Relaxed point defects in DyScS3 (Pnma)

Each is one defect in a periodic cell, named by the atoms that it adds and removes. Nearby atoms may have rearranged, and its site needn't be the most stable one. Unless it was free, the lattice is the bulk crystal's, which may come from another functional.

One S vacancy (Dy16S47Sc16, charge +2), relaxed in r2SCAN+rVV10:
79
Lattice="0 0 12.668 -6.9903 -9.4556 6.334 6.9903 -9.4556 6.334" pbc="T T T"
Sc -0.038 -4.687 3.148
S 0.39 -2.286 4.1
S 2.213 -5.306 4.247
S -1.26 -5.336 5.25
Dy 0.716 -7.084 5.956
Sc -3.497 -9.492 6.367
Dy -0.698 -2.32 6.574
S 3.163 -7.101 7.14
S -3.838 -7.096 7.183
S 1.316 -3.944 7.442
S -5.674 -10.176 7.527
S 1.289 -10.204 7.462
S 4.701 -10.214 8.367
S -2.24 -10.138 8.441
S -0.2 -7.055 8.495
S -2.234 -4.111 8.455
Dy -4.19 -11.964 9.2
Dy 2.754 -11.934 9.265
Sc 6.775 -9.516 9.381
Sc 0.003 -9.426 9.488
Sc 0.079 -4.693 9.482
Sc 0.005 -0.014 9.511
Sc -0.031 -14.091 9.575
Dy -2.6 -6.839 9.555
Dy 4.186 -6.994 9.668
S 0.359 -2.34 10.382
S 0.333 -11.761 10.472
S 2.228 -14.773 10.588
S 2.193 -8.694 10.596
S 2.218 -5.363 10.609
S -1.429 -8.601 11.437
S 5.737 -8.714 11.507
S -1.245 -5.295 11.552
S -1.271 -14.754 11.653
S -3.166 -11.721 11.747
S 3.836 -11.793 11.763
Dy 0.697 -16.548 12.323
Dy 0.689 -7.057 12.463
Sc 3.501 -9.396 12.615
Sc -3.528 -4.806 12.628
Sc 3.502 -14.156 12.663
Sc -3.516 -14.132 12.689
Sc 3.501 -4.762 12.672
Sc -3.365 -9.418 12.82
Dy -0.74 -2.418 12.841
Dy -0.687 -11.96 12.968
S -5.737 -9.934 13.625
S 3.158 -7.093 13.648
S 1.24 -10.094 13.694
S -3.836 -7.11 13.693
S 1.249 -4.119 13.731
S 1.346 -13.543 13.853
S -2.16 -10.21 14.737
S 4.829 -10.094 14.667
S -2.23 -4.098 14.682
S -0.338 -16.6 14.838
S -2.218 -13.604 14.8
S -0.347 -7.098 14.98
Dy 2.806 -11.71 15.476
Dy -4.17 -11.836 15.622
Sc 0.024 -9.482 15.832
Sc 0.073 -14.282 15.893
Dy -2.778 -7.07 16.197
Dy 4.17 -7.049 16.181
S 0.396 -11.882 16.734
S -4.758 -8.825 16.937
S 2.221 -8.82 16.888
S 2.121 -15.397 17.046
S -1.286 -14.841 17.923
S -1.268 -8.836 17.912
S 5.697 -8.846 17.927
S 3.775 -11.891 18.016
S -3.169 -11.841 18.108
Sc 3.446 -9.525 18.963
Dy 0.577 -16.491 19.089
Dy -0.708 -11.839 19.223
S 1.233 -13.618 20.086
S -2.186 -13.555 21.056
S -0.325 -16.508 21.536

One S vacancy (Dy16S47Sc16, charge +1, atomic moments summing to 0.5 μB), loosely relaxed in r2SCAN+rVV10:
79
Lattice="0 0 12.668 -6.9903 -9.4556 6.334 6.9903 -9.4556 6.334" pbc="T T T"
Sc -0.025 -4.703 3.162
S 0.388 -2.323 4.112
S 2.211 -5.346 4.261
S -1.27 -5.368 5.249
Dy 0.711 -7.104 6.005
Sc -3.499 -9.472 6.353
Dy -0.713 -2.345 6.591
S -3.837 -7.101 7.233
S 3.162 -7.09 7.186
S 1.284 -10.152 7.438
S -5.682 -10.156 7.508
S 1.305 -3.978 7.458
S -2.24 -10.11 8.441
S 4.749 -10.149 8.391
S -2.237 -4.108 8.444
S -0.28 -7.068 8.526
Dy -4.191 -11.918 9.204
Dy 2.77 -11.864 9.25
Sc -0.007 -14.132 9.54
Sc 6.872 -9.502 9.456
Sc 0.008 -9.429 9.493
Sc 0.033 -4.713 9.498
Dy -2.684 -7.02 9.684
Dy 4.205 -7.042 9.701
S 0.337 -11.783 10.439
S 0.349 -2.346 10.399
S 2.218 -14.82 10.602
S 2.213 -8.747 10.593
S 2.213 -5.393 10.611
S 5.725 -8.758 11.546
S -1.349 -8.696 11.499
S -1.272 -14.784 11.62
S -1.264 -5.352 11.564
S -3.173 -11.758 11.729
S 3.833 -11.813 11.753
Dy 0.704 -16.543 12.377
Dy 0.7 -7.08 12.441
Sc 3.499 -9.43 12.642
Sc -3.514 -4.76 12.648
Sc 3.498 -14.177 12.677
Sc -3.515 -14.141 12.685
Sc -3.449 -9.419 12.71
Sc 3.504 -4.754 12.664
Dy -0.708 -11.909 12.934
Dy -0.717 -2.396 12.877
S -3.818 -7.095 13.635
S 3.156 -7.097 13.626
S 1.253 -10.114 13.718
S -5.741 -9.999 13.673
S 1.262 -4.105 13.746
S 1.312 -13.534 13.816
S -2.191 -10.158 14.693
S 4.804 -10.122 14.7
S -2.215 -4.061 14.712
S -2.221 -13.563 14.776
S -0.306 -16.587 14.898
S -0.345 -7.094 14.951
Dy 2.793 -11.766 15.519
Dy -4.187 -11.801 15.597
Sc 0.004 -9.474 15.819
Sc 0.037 -14.234 15.878
Dy -2.784 -7.077 16.145
Dy 4.188 -7.057 16.149
S 0.366 -11.85 16.746
S -4.768 -8.813 16.931
S 2.214 -8.806 16.903
S 2.166 -15.116 16.997
S -1.283 -14.867 17.918
S -1.284 -8.82 17.901
S 5.702 -8.802 17.915
S 3.811 -11.85 18.042
S -3.166 -11.832 18.097
Dy 0.664 -16.553 18.924
Sc 3.475 -9.49 18.975
Dy -0.709 -11.823 19.242
S 1.261 -13.559 20.098
S -2.19 -13.535 21.056
S -0.343 -16.52 21.378
Sc 0 -18.908 22.162

One Dy vacancy (Dy15S48Sc16, charge -3), relaxed in r2SCAN+rVV10:
79
Lattice="0 0 12.668 -6.9903 -9.4556 6.334 6.9903 -9.4556 6.334" pbc="T T T"
S 0.323 -2.358 4.08
S 2.21 -5.414 4.29
S -1.293 -5.42 5.196
Dy 0.72 -7.092 6.096
Sc 3.506 -9.449 6.351
Dy -0.711 -2.333 6.577
S -3.835 -7.09 7.256
S 3.168 -7.09 7.307
S -5.746 -10.08 7.405
S 1.27 -10.081 7.424
S 1.268 -4.101 7.424
S -2.15 -10.13 8.327
S -2.15 -4.047 8.321
S 4.791 -10.133 8.406
S -0.35 -7.093 8.6
Dy 2.779 -11.802 9.231
Dy -4.201 -11.697 9.271
Sc -0.006 -9.471 9.521
Sc -0.004 -4.712 9.517
Dy -2.796 -7.094 9.778
Dy 4.255 -7.099 9.85
S 0.333 -11.83 10.435
S -4.619 -8.986 10.42
S 0.333 -2.352 10.437
S 2.215 -14.865 10.587
S 2.201 -8.793 10.615
S 2.205 -5.397 10.61
S -1.29 -14.831 11.573
S -1.283 -8.805 11.583
S 5.679 -8.805 11.59
S -1.287 -5.387 11.571
S 3.815 -11.834 11.743
S -3.166 -11.822 11.774
Dy 0.703 -16.548 12.377
Dy 0.71 -7.095 12.38
Sc 3.483 -14.191 12.643
Sc -3.482 -14.188 12.682
Sc -3.589 -9.392 12.666
Sc 3.546 -9.445 12.672
Dy -0.722 -11.808 12.943
Dy -0.726 -2.362 12.944
S -3.907 -7.09 13.527
S 3.135 -7.089 13.613
S 1.24 -13.558 13.74
S -5.68 -10.22 13.816
S 1.308 -10.165 13.79
S 1.307 -4.013 13.792
S -2.195 -13.496 14.731
S -2.225 -10.091 14.734
S -2.223 -4.085 14.728
S 4.761 -10.16 14.767
S -0.351 -16.548 14.891
S -0.298 -7.093 14.892
Dy 2.785 -11.951 15.605
Dy -4.213 -11.839 15.565
Sc 0.013 -9.459 15.828
Sc 0.013 -4.724 15.826
Sc 0.023 -18.843 15.928
Sc 0.02 -14.249 15.926
Dy -2.806 -7.093 15.955
Dy 4.241 -7.097 16.112
S 0.319 -11.822 16.749
S 2.373 -14.655 16.751
S -4.777 -8.773 16.919
S 2.203 -8.771 16.961
S -1.319 -14.846 17.911
S -1.289 -8.768 17.876
S 5.703 -8.814 17.921
S -3.177 -11.804 18.077
S 3.825 -11.815 18.107
Sc -3.446 -14.193 18.999
Sc 3.399 -14.244 19.001
Sc -3.51 -9.448 18.979
Dy -0.713 -11.837 19.245
S 1.307 -13.414 20.15
S -2.227 -13.475 21.089
S -0.35 -16.55 21.295
Sc -0.008 -18.858 22.123
Sc -0.007 -14.239 22.118

One Sc vacancy (Dy16S48Sc15, charge -3), relaxed in r2SCAN+rVV10:
79
Lattice="0 0 12.668 -6.9903 -9.4556 6.334 6.9903 -9.4556 6.334" pbc="T T T"
Sc 0.039 -4.681 3.2
S 0.288 -2.385 4.034
S 2.197 -5.499 4.313
S -1.283 -5.425 5.226
Dy 0.72 -7.144 6.089
Sc -3.494 -4.728 6.33
Sc 3.495 -4.728 6.329
Sc 3.512 -9.441 6.39
Dy -0.711 -2.296 6.469
S -3.781 -7.072 7.25
S 3.158 -7.076 7.298
S 1.246 -10.06 7.397
S -5.689 -9.935 7.373
S 1.292 -4.005 7.452
S -2.189 -10.058 8.361
S 4.728 -10.04 8.445
S -2.182 -4.006 8.369
S -0.33 -7.079 8.598
Dy 2.806 -11.754 9.219
Dy -4.356 -11.537 9.226
Sc -0.001 -9.457 9.496
Sc 0.021 -4.705 9.522
Sc 0 -0.001 9.496
Dy 4.354 -7.374 9.773
Dy -2.806 -7.154 9.777
S 0.332 -11.831 10.401
S -4.73 -8.867 10.548
S 0.349 -2.355 10.49
S 2.18 -14.901 10.625
S 2.184 -8.85 10.632
S 2.244 -5.476 10.591
S -1.288 -14.9 11.542
S -1.304 -5.465 11.534
S 5.695 -8.972 11.622
S -1.243 -8.848 11.596
S -3.156 -11.832 11.701
S 3.78 -11.837 11.748
Dy 0.721 -7.115 12.378
Dy 0.712 -16.61 12.527
Sc -3.511 -9.465 12.601
Sc 3.539 -9.449 12.695
Sc -3.494 -4.728 12.663
Sc 3.496 -4.728 12.663
Dy -0.716 -11.763 12.91
Dy -0.669 -2.165 13.1
S -3.894 -7.092 13.555
S 3.128 -7.075 13.618
S 1.289 -13.481 13.769
S -5.712 -10.106 13.751
S 1.299 -10.131 13.79
S 1.306 -3.957 13.789
S -2.201 -13.41 14.68
S -2.22 -10.068 14.72
S -2.217 -4.056 14.737
S 4.749 -10.11 14.801
S -0.321 -7.08 14.884
S -0.288 -16.522 14.963
Dy -4.215 -11.767 15.57
Dy 2.778 -11.837 15.63
Sc -0.038 -14.223 15.792
Sc 0 -9.456 15.829
Dy -2.779 -7.069 16.037
Dy 4.213 -7.139 16.097
S 0.321 -11.827 16.782
S 2.214 -14.854 16.926
S -4.751 -8.796 16.859
S 2.216 -8.839 16.94
S -1.302 -14.949 17.871
S -1.293 -8.776 17.87
S 5.716 -8.802 17.91
S -3.126 -11.832 18.049
S 3.896 -11.817 18.111
Dy 0.672 -16.744 18.566
Sc -3.536 -9.454 18.962
Dy -0.718 -11.793 19.289
S 1.308 -13.443 20.127
S -2.246 -13.433 21.071
S -0.349 -16.554 21.177
Sc -0.021 -14.201 22.139

One interstitial S atom (Dy16S49Sc16, charge -2), loosely relaxed in r2SCAN+rVV10:
81
Lattice="0 0 12.668 -6.9903 -9.4556 6.334 6.9903 -9.4556 6.334" pbc="T T T"
S 0.366 -2.414 3.921
S 2.194 -5.467 4.237
S -1.279 -5.37 5.25
Dy 0.667 -7.091 6.098
Sc 3.486 -4.757 6.309
Sc 3.508 -9.455 6.358
Dy -0.623 -2.107 6.35
S -3.792 -7.142 7.139
S 3.115 -7.094 7.255
S 1.322 -3.976 7.332
S -5.664 -10.25 7.375
S 1.257 -10.015 7.442
S -1.806 -3.487 8.184
S -2.187 -10.141 8.35
S 4.79 -10.168 8.388
S -0.485 -6.975 8.562
Dy -4.155 -11.845 9.194
Dy 2.759 -11.793 9.282
Sc -6.941 -9.479 9.379
Sc -0.013 -4.609 9.395
Sc -0.06 -9.338 9.491
Sc 0.003 -14.065 9.561
Dy 4.27 -6.978 9.695
Dy -3.031 -6.959 9.764
S 0.288 -11.688 10.448
S 2.229 -5.298 10.504
S 0.452 -2.316 10.485
S 2.285 -14.698 10.576
S -4.755 -8.947 10.565
S 2.175 -8.643 10.561
S -1.458 -14.939 11.403
S 5.672 -8.927 11.456
S -1.323 -8.617 11.549
S -1.356 -5.22 11.496
S -3.154 -11.82 11.722
S 3.78 -11.758 11.772
Dy 0.707 -16.401 12.298
Dy 0.663 -6.879 12.358
Sc 3.405 -9.394 12.601
Sc -3.427 -9.447 12.655
Sc 3.466 -14.062 12.888
Dy -0.73 -2.466 12.912
Dy -0.753 -11.845 12.954
S 0.886 -13.796 13.276
S 3.114 -7.048 13.519
S -3.814 -7.171 13.737
S 1.276 -4.169 13.709
S 1.308 -10.205 13.757
S -5.676 -10.043 13.8
S -2.18 -13.643 14.722
S -2.2 -10.21 14.723
S 4.823 -9.757 14.692
S -0.286 -16.614 14.835
S -2.217 -4.079 14.794
S -0.368 -7.145 14.874
S 2.81 -14.067 15.329
Dy -4.152 -11.952 15.528
Dy 3.001 -11.492 15.683
Sc 0.313 -14.278 15.773
Sc -0.007 -9.506 15.798
Sc 0.005 -4.809 15.82
Sc -6.957 -9.452 15.932
Dy 4.198 -7.172 16
Dy -2.776 -7.002 16.211
S 0.412 -11.865 16.683
S 2.217 -8.844 16.923
S -4.762 -8.717 16.943
S 1.869 -15.26 17.543
S -1.261 -14.949 17.879
S -1.254 -8.828 17.882
S -3.091 -11.825 18.005
S 5.714 -8.802 17.955
S 3.773 -11.844 18.191
Sc -3.419 -14.174 18.905
Dy 0.588 -16.92 18.985
Sc -3.499 -9.482 18.973
Sc 3.42 -14.283 19.144
Dy -0.659 -11.769 19.2
S 1.291 -13.365 20.207
S -2.173 -13.492 20.979
S -0.236 -16.481 21.438

One interstitial S atom (Dy16S49Sc16, charge -1, atomic moments summing to 0.7 μB), relaxed in r2SCAN+rVV10:
81
Lattice="0 0 12.668 -6.9903 -9.4556 6.334 6.9903 -9.4556 6.334" pbc="T T T"
S 0.35 -2.41 3.935
S 2.193 -5.465 4.245
S -1.292 -5.386 5.234
Dy 0.673 -7.1 6.089
Sc 3.479 -4.747 6.314
Sc 3.518 -9.441 6.352
Dy -0.657 -2.121 6.364
S -3.799 -7.127 7.166
S 3.12 -7.084 7.251
S 1.286 -3.969 7.343
S -5.669 -10.225 7.377
S 1.267 -10.019 7.433
S -1.921 -3.56 8.18
S 4.79 -10.151 8.387
S -2.204 -10.097 8.373
S -0.447 -6.993 8.564
Dy -4.169 -11.827 9.198
Dy 2.767 -11.796 9.253
Sc -6.951 -9.477 9.386
Sc -0.017 -4.628 9.409
Sc 0.002 -14.074 9.523
Sc -0.032 -9.362 9.495
Dy 4.258 -6.992 9.698
Dy -2.926 -7.106 9.773
S 0.306 -11.711 10.425
S 2.224 -5.296 10.504
S 0.405 -2.32 10.462
S 2.27 -14.721 10.571
S -4.767 -8.957 10.574
S 2.181 -8.65 10.566
S -1.418 -14.887 11.427
S 5.669 -8.928 11.465
S -1.343 -5.274 11.494
S -1.295 -8.683 11.574
S -3.175 -11.821 11.727
S 3.77 -11.771 11.754
Dy 0.708 -16.394 12.322
Dy 0.68 -6.91 12.372
Sc 3.406 -9.402 12.608
Sc -3.448 -9.455 12.667
Sc 3.468 -14.101 12.825
Sc -3.533 -4.798 12.787
Dy -0.76 -11.836 12.923
Dy -0.71 -2.444 12.925
S 0.975 -13.728 13.354
S 3.133 -7.048 13.526
S -3.836 -7.148 13.685
S 1.283 -4.159 13.713
S 1.293 -10.182 13.75
S -5.699 -10.036 13.788
S -2.182 -13.614 14.718
S -2.215 -10.199 14.729
S 4.814 -9.792 14.697
S -2.213 -4.079 14.778
S -0.285 -16.594 14.85
S -0.366 -7.141 14.877
Dy -4.173 -11.934 15.546
S 2.942 -14.133 15.564
Dy 2.956 -11.47 15.694
Sc 0.268 -14.253 15.764
Sc -0.018 -9.499 15.795
Sc 0.012 -4.803 15.818
Sc -6.965 -9.44 15.92
Dy 4.2 -7.152 16.02
Dy -2.784 -7.02 16.171
S 0.41 -11.866 16.693
S 2.217 -8.846 16.915
S -4.774 -8.712 16.942
S 1.923 -15.234 17.435
S -1.258 -14.943 17.863
S -1.26 -8.829 17.882
S 5.714 -8.771 17.947
S -3.103 -11.815 18.017
S 3.799 -11.829 18.184
Dy 0.578 -16.889 18.944
Sc -3.422 -14.171 18.909
Sc -3.506 -9.465 18.969
Dy -0.667 -11.751 19.212
S 1.297 -13.384 20.165
S -2.176 -13.467 20.978
S -0.261 -16.481 21.397

One interstitial Dy atom (Dy17S48Sc16, charge +3), loosely relaxed in r2SCAN+rVV10:
81
Lattice="0 0 12.668 -6.9903 -9.4556 6.334 6.9903 -9.4556 6.334" pbc="T T T"
S 2.347 -5.219 4.075
S 0.328 -2.362 4.063
Dy 1.039 -7.098 5.228
S -1.259 -5.406 5.201
Sc 3.46 -4.734 6.349
Dy -0.689 -2.445 6.581
S 2.919 -7.106 7.135
Dy -1.57 -7.087 7.226
S -5.761 -10.098 7.404
S -4.025 -7.108 7.408
S 1.249 -10.107 7.495
S 1.243 -4.118 7.495
S -2.174 -9.91 8.31
S -2.184 -4.304 8.31
S 4.746 -10.11 8.387
Dy -4.202 -11.727 9.229
Dy 2.758 -11.791 9.252
S -0.228 -7.107 9.355
Sc 6.946 -9.45 9.495
Sc -0.007 -9.602 9.641
Sc -0.007 -4.609 9.643
Dy 4.147 -7.102 9.701
S 0.358 -11.897 10.495
Dy -2.783 -7.11 10.488
S 0.35 -2.314 10.497
S 2.199 -14.925 10.551
S -4.805 -8.874 10.623
S 2.243 -8.854 10.619
S 2.247 -5.336 10.615
S -1.325 -14.866 11.543
S 5.681 -8.782 11.542
S -3.181 -11.861 11.738
S 3.857 -11.835 11.723
S -1.24 -8.991 11.807
S -1.239 -5.223 11.799
Dy 0.752 -7.107 12.332
Dy 0.61 -16.578 12.377
Sc 3.32 -14.084 12.565
Sc -3.575 -9.594 12.726
Sc 3.531 -9.47 12.695
Dy -0.755 -11.823 12.938
Dy -0.76 -2.383 12.941
S -3.749 -7.108 13.371
S 3.155 -7.106 13.588
S 1.227 -13.561 13.758
S -5.736 -10.188 13.789
S 1.323 -10.231 13.751
S 1.319 -3.98 13.752
S -2.244 -13.553 14.722
S 4.817 -10.272 14.708
S -2.274 -10.123 14.823
S -2.278 -4.103 14.819
S -0.388 -16.559 14.894
S -0.191 -7.108 15.012
Dy -4.233 -11.884 15.604
Dy 2.79 -11.941 15.564
Sc 0.006 -9.576 15.717
Sc 0.007 -4.637 15.715
Sc -0.046 -14.211 15.838
Sc 6.962 -9.474 15.816
Dy -2.786 -7.098 15.918
Dy 4.285 -7.101 16.053
S 0.336 -11.844 16.748
S 2.345 -8.981 16.743
S -4.787 -8.753 16.873
S 2.187 -14.807 16.953
S -1.308 -14.884 17.879
S -1.259 -8.778 17.87
S 5.657 -8.805 17.872
S -3.132 -11.83 18.078
S 3.808 -11.812 18.071
Dy 0.67 -16.566 18.693
Sc -3.657 -9.567 18.899
Sc -3.457 -14.198 19.036
Sc 3.455 -9.478 19.012
Sc 3.414 -14.076 19.053
Dy -0.685 -11.784 19.263
S 1.255 -13.498 20.128
S -2.174 -13.403 21.051
S -0.315 -16.564 21.207
Sc -0.025 -14.201 22.157

One interstitial Dy atom (Dy17S48Sc16, charge +2, atomic moments summing to 0.8 μB), loosely relaxed in r2SCAN+rVV10:
81
Lattice="0 0 12.668 -6.9903 -9.4556 6.334 6.9903 -9.4556 6.334" pbc="T T T"
S 2.362 -5.2 4.06
S 0.322 -2.348 4.067
S -1.286 -5.41 5.172
Dy 1 -7.081 5.263
Sc 3.462 -4.735 6.339
Dy -0.694 -2.451 6.582
S 2.947 -7.101 7.138
Dy -1.481 -7.103 7.228
S -5.76 -10.104 7.409
S -3.998 -7.113 7.406
S 1.249 -10.101 7.496
S 1.247 -4.117 7.495
S -2.17 -9.921 8.324
S -2.173 -4.297 8.317
S 4.745 -10.104 8.38
Dy -4.209 -11.754 9.228
Dy 2.764 -11.785 9.257
S -0.205 -7.108 9.388
Sc 6.942 -9.446 9.494
Sc -0.006 -9.602 9.644
Sc -0.004 -4.611 9.645
Dy 4.149 -7.101 9.695
Dy -2.795 -7.11 10.43
S 0.359 -11.896 10.498
S 0.347 -2.313 10.498
S 2.198 -14.928 10.55
S -4.812 -8.873 10.628
S 2.251 -8.86 10.618
S 2.253 -5.335 10.614
S -1.315 -14.862 11.547
S 5.674 -8.78 11.542
S -3.177 -11.857 11.732
S 3.846 -11.843 11.734
S -1.252 -8.984 11.802
S -1.25 -5.23 11.792
Dy 0.742 -7.107 12.33
Dy 0.63 -16.572 12.384
Sc 3.35 -14.125 12.57
Sc -3.574 -9.593 12.727
Sc 3.525 -9.482 12.698
Dy -0.756 -11.826 12.943
Dy -0.76 -2.4 12.955
S -3.762 -7.109 13.374
S 3.156 -7.111 13.579
S 1.235 -13.56 13.758
S -5.741 -10.186 13.791
S 1.312 -10.226 13.752
S 1.313 -3.991 13.755
S -2.244 -13.555 14.721
S 4.827 -10.276 14.702
S -2.269 -10.138 14.81
S -2.282 -4.087 14.805
S -0.386 -16.558 14.893
S -0.202 -7.107 14.999
Dy -4.232 -11.881 15.6
Dy 2.789 -11.927 15.559
Sc 0.004 -9.564 15.744
Sc -0.044 -14.211 15.833
Sc 6.959 -9.465 15.823
Sc 0.002 -4.649 15.759
Dy -2.779 -7.093 15.928
Dy 4.246 -7.093 16.069
S 0.336 -11.85 16.745
S 2.355 -8.983 16.731
S -4.786 -8.755 16.876
S 2.181 -14.807 16.956
S -1.283 -8.805 17.847
S -1.312 -14.881 17.876
S 5.662 -8.793 17.874
S -3.149 -11.835 18.081
S 3.814 -11.812 18.066
Dy 0.661 -16.564 18.693
Sc -3.639 -9.551 18.906
Sc -3.466 -14.196 19.042
Sc 3.447 -9.474 18.992
Sc 3.416 -14.076 19.055
Dy -0.694 -11.765 19.252
S 1.251 -13.488 20.126
S -2.16 -13.398 21.04
S -0.34 -16.561 21.203
Sc -0.023 -14.204 22.158

One interstitial Sc atom (Dy16S48Sc17, charge +3), relaxed in r2SCAN+rVV10:
81
Lattice="0 0 12.668 -6.9903 -9.4556 6.334 6.9903 -9.4556 6.334" pbc="T T T"
Sc 0.014 -4.736 3.201
S 0.331 -2.405 4.137
S 2.251 -5.418 4.259
S -1.308 -5.61 5.342
Dy 1.055 -7.207 5.827
Sc 3.501 -4.735 6.366
Dy -0.69 -2.318 6.657
Sc -1.819 -7.458 6.995
S 3.211 -7.118 7.266
S -5.782 -10.168 7.432
S 1.286 -10.082 7.411
S -4.052 -7.067 7.496
S 1.279 -4.054 7.457
S -2.21 -9.919 8.233
S 4.796 -10.233 8.389
S -2.208 -4.087 8.384
S -0.219 -7.057 8.715
Dy 2.768 -11.833 9.282
Dy -4.218 -11.721 9.271
Sc 0.022 -9.506 9.528
Sc 6.936 -9.488 9.514
Sc 0.005 -4.609 9.572
Dy 4.186 -7.064 9.819
Dy -2.806 -7.036 10.164
S 0.315 -11.813 10.432
S 0.379 -2.305 10.459
S 2.204 -14.843 10.596
S -4.785 -8.859 10.566
S 2.225 -8.819 10.588
S 2.18 -5.407 10.653
S -1.313 -14.81 11.534
S -1.264 -8.824 11.6
S 5.691 -8.81 11.568
S 3.883 -11.833 11.747
S -1.233 -5.315 11.67
S -3.173 -11.842 11.752
Dy 0.61 -16.48 12.4
Dy 0.737 -7.117 12.425
Sc -3.515 -9.515 12.645
Sc 3.4 -14.088 12.65
Sc 3.504 -9.462 12.671
Sc 3.507 -4.762 12.717
Dy -0.729 -11.842 12.925
Dy -0.712 -2.499 12.946
S -3.786 -7.096 13.41
S 3.173 -7.112 13.602
S 1.295 -10.165 13.71
S 1.249 -13.541 13.769
S -5.712 -10.067 13.769
S 1.32 -4.069 13.865
S -2.227 -13.524 14.742
S -2.228 -10.095 14.728
S 4.781 -10.116 14.752
S -2.251 -4.174 14.835
S -0.373 -16.574 14.936
S -0.271 -7.11 14.971
Dy -4.224 -11.819 15.484
Dy 2.793 -11.833 15.589
Sc 0.031 -9.506 15.718
Sc -0.032 -14.202 15.845
Dy -2.816 -7.054 15.906
Dy 4.237 -7.135 16.09
S 0.332 -11.83 16.715
S 2.283 -8.921 16.868
S -4.796 -8.685 16.901
S 2.172 -14.819 16.979
S -1.301 -8.939 17.832
S -1.282 -14.856 17.924
S 5.705 -8.763 17.901
S -3.143 -11.912 17.977
S 3.865 -11.842 18.071
Dy 0.678 -16.591 18.723
Sc -3.755 -9.742 18.834
Sc 3.557 -9.524 19.022
Sc 3.439 -14.125 19.052
Dy -0.69 -11.786 19.206
S 1.281 -13.461 20.119
S -2.206 -13.376 21.054
S -0.33 -16.517 21.231
Sc -0.026 -14.158 22.139
Sc -0.019 -18.879 22.168

One interstitial Sc atom (Dy16S48Sc17, charge +2, atomic moments summing to 0.7 μB), loosely relaxed in r2SCAN+rVV10:
81
Lattice="0 0 12.668 -6.9903 -9.4556 6.334 6.9903 -9.4556 6.334" pbc="T T T"
Sc 0.019 -4.743 3.222
S 0.336 -2.394 4.124
S 2.24 -5.443 4.259
S -1.304 -5.582 5.332
Dy 0.991 -7.307 5.778
Sc 3.474 -4.749 6.363
Dy -0.689 -2.333 6.644
Sc -1.799 -7.441 7.021
S 3.178 -7.131 7.248
S -5.765 -10.156 7.416
S 1.286 -10.077 7.402
S -4.063 -7.043 7.518
S 1.28 -4.04 7.476
S -2.197 -9.923 8.259
S 4.8 -10.225 8.385
S -2.206 -4.08 8.39
S -0.22 -7.046 8.774
Dy -4.215 -11.718 9.241
Dy 2.772 -11.823 9.278
Sc 0.013 -9.493 9.526
Sc 6.949 -9.479 9.495
Sc -0.002 -4.608 9.581
Dy 4.179 -7.06 9.791
Dy -2.817 -7.036 10.155
S 0.322 -11.809 10.431
S 0.373 -2.304 10.471
S 2.202 -14.841 10.603
S -4.789 -8.853 10.577
S 2.231 -8.818 10.585
S 2.187 -5.397 10.652
S -1.312 -14.813 11.545
S 5.689 -8.802 11.549
S -1.271 -8.829 11.61
S -3.179 -11.852 11.732
S 3.878 -11.832 11.745
S -1.239 -5.317 11.684
Dy 0.629 -16.489 12.399
Dy 0.737 -7.119 12.42
Sc 3.404 -14.099 12.659
Sc -3.518 -9.528 12.65
Sc 3.505 -9.462 12.667
Sc 3.507 -4.751 12.712
Dy -0.739 -11.841 12.92
Dy -0.704 -2.493 12.962
S -3.795 -7.104 13.433
S 3.174 -7.11 13.599
S 1.294 -10.163 13.701
S 1.246 -13.523 13.774
S -5.714 -10.083 13.77
S 1.319 -4.075 13.865
S -2.235 -13.541 14.741
S -2.229 -10.129 14.714
S 4.798 -10.129 14.731
S -2.253 -4.166 14.835
S -0.377 -16.569 14.924
S -0.283 -7.11 14.959
Dy -4.22 -11.829 15.517
Dy 2.79 -11.816 15.585
Sc 0.023 -9.509 15.736
Sc -0.032 -14.202 15.842
Dy -2.81 -7.058 15.94
Dy 4.235 -7.129 16.093
S 0.333 -11.839 16.721
S 2.324 -8.96 16.823
S -4.799 -8.684 16.886
S 2.164 -14.82 16.992
S -1.273 -8.933 17.813
S -1.287 -14.858 17.919
S 5.709 -8.762 17.894
S -3.16 -11.895 18.014
S 3.871 -11.851 18.073
Dy 0.677 -16.59 18.719
Sc -3.685 -9.649 18.838
Sc 3.563 -9.525 19.01
Sc 3.44 -14.133 19.063
Dy -0.704 -11.774 19.206
S 1.277 -13.454 20.125
S -2.2 -13.381 21.054
S -0.333 -16.516 21.227
Sc -0.026 -14.157 22.148
Sc -0.015 -18.883 22.163
